Relaxed structures: Pnnm Pd2B(010) on Fm-3m Cu(100)

5 cells of Pd2B(010) on 12 of Cu(100), with [102] along [01-2]; the film is strained by +1.8% and +1.8% in the plane and −2.5% along its normal. The learned potential PET-MAD placed the film on the substrate, for up to three pairs of terminations. DFT then relaxed up to 6 Å on each side of the interface, with the rest of the substrate held and the rest of the film rigid, and the same atoms of each slab alone.

The interface (25 B, 84 Cu and 50 Pd atoms), relaxed in r2SCAN+rVV10:
159
Lattice="2.5239 7.5718 0 -10.0957 0 0 0 0 38.4" pbc="T T F"
Cu -7.572 2.523 7.541
Cu -5.048 2.523 7.541
Cu -2.524 2.523 7.541
Cu 0 2.523 7.541
Cu -7.572 5.047 7.541
Cu -5.048 5.047 7.541
Cu -2.524 5.047 7.541
Cu 0 5.047 7.541
Cu -5.048 7.57 7.541
Cu -2.524 7.57 7.541
Cu 0 7.57 7.541
Cu 2.524 7.57 7.541
Cu -8.834 1.261 9.259
Cu -6.31 1.261 9.259
Cu -3.787 1.261 9.259
Cu -1.263 1.261 9.259
Cu -6.311 3.784 9.259
Cu -3.787 3.784 9.259
Cu -1.263 3.784 9.259
Cu 1.261 3.784 9.259
Cu -6.311 6.308 9.259
Cu -3.787 6.308 9.259
Cu -1.263 6.308 9.259
Cu 1.261 6.308 9.259
Cu -7.571 0.001 11.037
Cu -5.047 0.001 11.037
Cu -2.523 0.001 11.037
Cu 0.001 0.001 11.037
Cu -7.571 2.525 11.037
Cu -5.047 2.525 11.037
Cu -2.523 2.525 11.037
Cu 0.001 2.525 11.037
Cu -7.571 5.049 11.037
Cu -5.047 5.049 11.037
Cu -2.523 5.049 11.037
Cu 0.001 5.049 11.037
Cu -8.834 1.262 12.791
Cu -6.31 1.262 12.791
Cu -3.786 1.262 12.791
Cu -1.262 1.262 12.791
Cu -6.31 3.786 12.791
Cu -3.786 3.786 12.791
Cu -1.262 3.786 12.791
Cu 1.262 3.786 12.791
Cu -6.31 6.31 12.791
Cu -3.786 6.31 12.791
Cu -1.262 6.31 12.791
Cu 1.262 6.31 12.791
Cu -5.009 2.548 14.544
Cu -2.51 7.555 14.528
Cu -7.577 0.005 14.566
Cu -2.49 0.006 14.565
Cu -7.593 2.525 14.622
Cu -0.047 2.518 14.584
Cu -2.509 2.555 14.613
Cu -7.581 5.03 14.592
Cu -2.533 5.035 14.601
Cu -0.015 5.049 14.564
Cu -5.021 5.073 14.559
Cu 2.499 7.522 14.566
Cu -8.959 1.175 16.277
Cu -6.18 1.239 16.274
Cu -3.755 1.277 16.274
Cu -6.193 3.806 16.271
Cu -1.228 6.339 16.288
Cu -1.274 1.197 16.438
Cu 1.102 3.821 16.358
Cu 1.294 6.242 16.436
Cu -6.28 6.269 16.391
Cu -3.801 6.364 16.36
Cu -1.325 3.807 16.477
Cu -3.797 3.904 16.515
Cu -7.605 2.474 17.625
Cu -7.588 0.132 18.016
Cu -2.67 2.402 18.038
Cu -7.397 4.815 18.062
Cu -2.455 5.632 18.166
Cu -0.041 7.266 18.18
Cu -7.505 7.47 18.23
Cu -4.821 0.534 18.271
Cu 0.094 2.391 18.307
Cu -5.138 2.879 18.425
Cu -0.128 4.8 18.439
Cu -5.03 5.281 18.576
Pd -1.576 1.169 19.918
Pd -7.259 2.616 19.945
Pd -2.721 4.02 19.942
Pd 1.699 5.837 19.998
Pd -3.732 7.106 20.009
B -0.837 3.126 20.123
B -5.495 1.526 20.24
B -6.61 4.597 20.162
B -2.021 6.01 20.324
B -10.033 0.071 20.496
Pd -3.897 0.368 21.072
Pd 0.613 1.963 21.229
Pd -5.009 3.431 21.165
Pd -0.478 4.898 21.223
Pd -6.005 6.395 21.18
Pd -6.625 1.152 22.203
Pd -2.104 2.647 22.227
Pd -7.685 4.212 22.164
Pd -3.109 5.661 22.231
Pd 1.435 7.268 22.305
B -2.769 0.785 22.898
B -8.238 2.311 22.913
B -3.749 3.779 22.884
B 0.801 5.334 22.908
B -4.739 6.828 22.886
Pd -8.859 0.417 23.668
Pd -4.361 1.918 23.655
Pd 0.222 3.447 23.691
Pd -5.358 4.944 23.664
Pd -0.828 6.471 23.66
Pd -7.121 2.689 24.648
Pd -2.584 4.195 24.643
Pd -3.596 7.224 24.644
Pd -1.59 1.173 24.668
Pd -8.135 5.71 24.653
B -10.058 0.029 25.396
B -5.515 1.543 25.396
B -0.972 3.058 25.396
B -6.524 4.572 25.396
B -1.981 6.087 25.396
Pd -3.9 0.398 26.162
Pd -9.453 1.913 26.162
Pd -4.91 3.427 26.162
Pd -0.367 4.942 26.162
Pd -5.919 6.456 26.162
Pd -6.682 1.154 27.124
Pd -2.139 2.669 27.124
Pd -7.691 4.183 27.124
Pd -3.148 5.697 27.124
Pd 1.395 7.212 27.124
B -2.733 0.788 27.902
B -8.286 2.302 27.902
B -3.743 3.817 27.902
B 0.8 5.331 27.902
B -4.752 6.845 27.902
Pd -8.916 0.407 28.606
Pd -4.373 1.922 28.606
Pd 0.17 3.436 28.606
Pd -5.383 4.951 28.606
Pd -0.84 6.465 28.606
Pd -1.609 1.163 29.666
Pd -7.162 2.677 29.666
Pd -2.619 4.192 29.666
Pd -8.172 5.706 29.666
Pd -3.629 7.22 29.666
B -10.074 0.023 30.392
B -5.531 1.538 30.392
B -0.988 3.052 30.392
B -6.541 4.566 30.392
B -1.998 6.081 30.392
Pd -3.918 0.392 30.978
Pd 0.625 1.906 30.978
Pd -4.928 3.421 30.978
Pd -0.385 4.935 30.978
Pd -5.938 6.449 30.978

The strained slab of Pnnm Pd2B(010) alone (25 B and 50 Pd atoms), relaxed in r2SCAN+rVV10:
75
Lattice="2.5239 7.5718 0 -10.0957 0 0 0 0 25.6" pbc="T T F"
Pd -1.565 1.17 7.269
Pd -7.117 2.684 7.269
Pd -2.575 4.198 7.271
Pd -8.126 5.713 7.268
Pd -3.585 7.227 7.271
B -10.019 0.033 7.804
B -5.476 1.547 7.805
B -0.933 3.062 7.804
B -6.486 4.576 7.804
B -1.943 6.09 7.805
Pd -3.864 0.399 8.555
Pd -9.417 1.913 8.555
Pd -4.875 3.427 8.556
Pd -0.33 4.942 8.555
Pd -5.884 6.456 8.556
Pd -6.653 1.151 9.589
Pd -2.109 2.665 9.589
Pd -7.663 4.179 9.588
Pd -3.119 5.694 9.589
Pd 1.423 7.208 9.588
B -2.726 0.771 10.321
B -8.279 2.286 10.322
B -3.736 3.8 10.322
B 0.807 5.314 10.321
B -4.746 6.829 10.322
Pd -8.88 0.4 11.073
Pd -4.337 1.915 11.073
Pd 0.206 3.429 11.073
Pd -5.347 4.943 11.073
Pd -0.803 6.458 11.073
Pd -1.572 1.16 12.05
Pd -7.125 2.674 12.05
Pd -8.134 5.703 12.05
Pd -2.582 4.188 12.05
Pd -3.592 7.217 12.05
B -10.056 0.018 12.791
B -5.513 1.532 12.791
B -0.97 3.046 12.791
B -6.523 4.561 12.791
B -1.98 6.075 12.791
Pd -3.899 0.387 13.558
Pd -9.451 1.901 13.558
Pd -4.908 3.416 13.558
Pd -0.365 4.93 13.558
Pd -5.918 6.444 13.558
Pd -6.68 1.143 14.52
Pd -2.137 2.657 14.52
Pd -7.69 4.172 14.52
Pd -3.147 5.686 14.52
Pd 1.396 7.2 14.52
B -2.731 0.776 15.297
B -8.284 2.291 15.297
B -3.741 3.805 15.297
B 0.802 5.32 15.297
B -4.751 6.834 15.297
Pd -8.915 0.396 16.002
Pd -4.372 1.91 16.002
Pd 0.171 3.425 16.002
Pd -5.381 4.939 16.002
Pd -0.838 6.454 16.002
Pd -1.608 1.151 17.062
Pd -7.16 2.666 17.062
Pd -2.617 4.18 17.062
Pd -8.17 5.695 17.062
Pd -3.627 7.209 17.062
B -10.072 0.012 17.787
B -5.529 1.526 17.787
B -0.986 3.041 17.787
B -6.539 4.555 17.787
B -1.996 6.069 17.787
Pd -3.917 0.38 18.374
Pd 0.626 1.895 18.374
Pd -4.926 3.409 18.374
Pd -0.383 4.924 18.374
Pd -5.936 6.438 18.374
